Relaxed crystal structures

V2CuGa4 (P4/mbm), relaxed in r2SCAN:
{"group": "P4/mbm", "cell": {"a": 8.91, "c": 2.676}, "sites": [["V", "4h", 0.1914, 0.6914, 0.5], ["Cu", "2d", 0, 0.5, 0], ["Ga", "8i", 0.052, 0.2218, 0]]}

V2Ni4Cu3 (C2/m), relaxed in r2SCAN:
{"group": "C2/m", "cell": {"a": 4.345, "b": 7.526, "c": 12.374, "beta": 89.77}, "sites": [["V", "4i", 0.1594, 0, 0.0815], ["Ni", "8j", 0.1623, 0.3316, 0.0836], ["V", "4i", 0.5156, 0, 0.2422], ["Ni", "8j", 0.5053, 0.3323, 0.2484], ["Cu", "4i", 0.8391, 0, 0.4149], ["Cu", "8j", 0.8347, 0.3334, 0.4161]]}

VCo3Cu (R-3m), relaxed in r2SCAN:
{"group": "R-3m", "cell": {"a": 4.987, "c": 61.468}, "sites": [["V", "6c", 0, 0, 0.6844], ["Co", "18h", 0.4998, 0.5002, 0.6831], ["V", "6c", 0, 0, 0.0484], ["Co", "18h", 0.4961, 0.5039, 0.0493], ["V", "6c", 0, 0, 0.7479], ["Co", "18h", 0.499, 0.501, 0.7492], ["V", "6c", 0, 0, 0.4472], ["Co", "18h", 0.5011, 0.4989, 0.4486], ["Cu", "6c", 0, 0, 0.1493], ["Cu", "18h", 0.5008, 0.4992, 0.1497]]}

V3Ni9Cu4 (P21/m), relaxed in r2SCAN:
{"group": "P2_1/m", "cell": {"a": 4.346, "b": 4.955, "c": 16.445, "beta": 95.99}, "sites": [["V", "2e", 0.1847, 0.25, 0.0602], ["Ni", "2e", 0.1872, 0.75, 0.0613], ["Ni", "4f", 0.6855, -0.0003, 0.0624], ["V", "2e", 0.5658, 0.75, 0.1882], ["Ni", "2e", 0.557, 0.25, 0.1868], ["Ni", "4f", 0.0608, -0.0007, 0.1852], ["V", "2e", 0.9344, 0.25, 0.3037], ["Ni", "2e", 0.9322, 0.75, 0.3098], ["Ni", "4f", 0.4373, -0.0008, 0.3099], ["Cu", "2e", 0.3143, 0.25, 0.4363], ["Cu", "2e", 0.3106, 0.75, 0.435], ["Cu", "4f", 0.8118, -0.0002, 0.4365]]}

V3Ni9Cu3Zn (P21/m), relaxed in r2SCAN:
{"group": "P2_1/m", "cell": {"a": 4.36, "b": 4.962, "c": 16.52, "beta": 96.33}, "sites": [["V", "2e", 0.1864, 0.25, 0.06], ["Ni", "2e", 0.1886, 0.75, 0.0612], ["Ni", "4f", 0.6872, -0.0001, 0.0619], ["V", "2e", 0.5677, 0.75, 0.187], ["Ni", "2e", 0.5596, 0.25, 0.1853], ["Ni", "4f", 0.0641, -0.0006, 0.1845], ["V", "2e", 0.9379, 0.25, 0.3031], ["Ni", "2e", 0.9355, 0.75, 0.3077], ["Ni", "4f", 0.4411, 0.0016, 0.308], ["Cu", "2e", 0.3168, 0.25, 0.4356], ["Zn", "2e", 0.3125, 0.75, 0.4323], ["Cu", "4f", 0.8143, 0.0005, 0.4356]]}

V4Ni12Cu3Ga (P21/m), relaxed in r2SCAN:
{"group": "P2_1/m", "cell": {"a": 4.358, "b": 4.966, "c": 20.555, "beta": 86.76}, "sites": [["V", "2e", 0.1494, 0.25, 0.0499], ["Ni", "2e", 0.148, 0.75, 0.0493], ["Ni", "4f", 0.6492, -0.0001, 0.0491], ["V", "2e", 0.4459, 0.75, 0.1468], ["Ni", "2e", 0.4471, 0.25, 0.1475], ["Ni", "4f", 0.946, 0.0004, 0.1481], ["V", "2e", 0.7493, 0.25, 0.2483], ["Ni", "2e", 0.7394, 0.75, 0.2465], ["Ni", "4f", 0.2458, 0.0005, 0.2462], ["V", "2e", 0.0381, 0.75, 0.3399], ["Ni", "2e", 0.0399, 0.25, 0.3455], ["Ni", "4f", 0.5438, -0.0003, 0.3452], ["Ga", "2e", 0.3521, 0.75, 0.4466], ["Cu", "2e", 0.3518, 0.25, 0.4468], ["Cu", "4f", 0.8505, 0.0024, 0.4473]]}

V3Ni9Cu2Zn2 (P21/m), relaxed in r2SCAN:
{"group": "P2_1/m", "cell": {"a": 4.366, "b": 4.986, "c": 16.572, "beta": 95.79}, "sites": [["V", "2e", 0.1842, 0.25, 0.0596], ["Ni", "2e", 0.1867, 0.75, 0.0609], ["Ni", "4f", 0.6855, -0.0002, 0.0616], ["V", "2e", 0.5625, 0.75, 0.186], ["Ni", "2e", 0.5531, 0.25, 0.1838], ["Ni", "4f", 0.0584, -0.0005, 0.1836], ["V", "2e", 0.9211, 0.25, 0.3005], ["Ni", "2e", 0.9252, 0.75, 0.3064], ["Ni", "4f", 0.4306, 0.0022, 0.3063], ["Zn", "2e", 0.3111, 0.25, 0.4345], ["Zn", "2e", 0.306, 0.75, 0.4299], ["Cu", "4f", 0.8091, -0.0005, 0.4342]]}

V3Ni9Cu3Ga (P21/m), relaxed in r2SCAN:
{"group": "P2_1/m", "cell": {"a": 4.373, "b": 4.96, "c": 16.553, "beta": 96.57}, "sites": [["V", "2e", 0.1873, 0.25, 0.0602], ["Ni", "2e", 0.189, 0.75, 0.0612], ["Ni", "4f", 0.6881, 0, 0.0617], ["V", "2e", 0.5682, 0.75, 0.186], ["Ni", "2e", 0.5622, 0.25, 0.1846], ["Ni", "4f", 0.0656, -0.0001, 0.1843], ["V", "2e", 0.9385, 0.25, 0.3033], ["Ni", "2e", 0.9376, 0.75, 0.3068], ["Ni", "4f", 0.4435, 0.003, 0.3072], ["Cu", "2e", 0.3193, 0.25, 0.4365], ["Ga", "2e", 0.3137, 0.75, 0.4286], ["Cu", "4f", 0.8161, 0.0011, 0.4353]]}

V4Ni12Cu3Zn (P21/m), relaxed in r2SCAN:
{"group": "P2_1/m", "cell": {"a": 4.354, "b": 4.959, "c": 20.521, "beta": 86.75}, "sites": [["V", "2e", 0.1493, 0.25, 0.0501], ["Ni", "2e", 0.1477, 0.75, 0.0495], ["Ni", "4f", 0.6492, 0.0001, 0.0492], ["V", "2e", 0.4453, 0.75, 0.1469], ["Ni", "2e", 0.4468, 0.25, 0.1477], ["Ni", "4f", 0.945, 0.0004, 0.1485], ["V", "2e", 0.7495, 0.25, 0.2488], ["Ni", "2e", 0.7389, 0.75, 0.2475], ["Ni", "4f", 0.2454, 0.0009, 0.2467], ["V", "2e", 0.0416, 0.75, 0.3403], ["Ni", "2e", 0.0409, 0.25, 0.3464], ["Ni", "4f", 0.5451, 0.0005, 0.3461], ["Zn", "2e", 0.356, 0.75, 0.4485], ["Cu", "2e", 0.3506, 0.25, 0.4468], ["Cu", "4f", 0.8524, 0.001, 0.4478]]}

V4Ni12Cu3Zn (P4mm), relaxed in r2SCAN:
{"group": "P4mm", "cell": {"a": 3.51, "c": 35.912}, "sites": [["V", "1a", 0, 0, 0.002], ["Ni", "1b", 0.5, 0.5, -0.0008], ["Ni", "2c", 0.5, 0, 0.0501], ["V", "1b", 0.5, 0.5, 0.0998], ["Ni", "1a", 0, 0, 0.0996], ["Ni", "2c", 0.5, 0, 0.149], ["V", "1a", 0, 0, 0.1984], ["Ni", "1b", 0.5, 0.5, 0.1982], ["Ni", "2c", 0.5, 0, 0.2476], ["V", "1b", 0.5, 0.5, 0.2969], ["Ni", "1a", 0, 0, 0.2969], ["Ni", "2c", 0.5, 0, 0.3463], ["V", "1a", 0, 0, 0.3956], ["Ni", "1b", 0.5, 0.5, 0.3956], ["Ni", "2c", 0.5, 0, 0.4449], ["V", "1b", 0.5, 0.5, 0.4942], ["Ni", "1a", 0, 0, 0.4942], ["Ni", "2c", 0.5, 0, 0.5436], ["V", "1a", 0, 0, 0.5928], ["Ni", "1b", 0.5, 0.5, 0.593], ["Ni", "2c", 0.5, 0, 0.6422], ["V", "1b", 0.5, 0.5, 0.691], ["Ni", "1a", 0, 0, 0.6924], ["Ni", "2c", 0.5, 0, 0.7393], ["Zn", "1a", 0, 0, 0.7894], ["Cu", "1b", 0.5, 0.5, 0.7903], ["Cu", "2c", 0.5, 0, 0.8425], ["Zn", "1b", 0.5, 0.5, 0.8952], ["Cu", "1a", 0, 0, 0.8946], ["Cu", "2c", 0.5, 0, 0.9478]]}
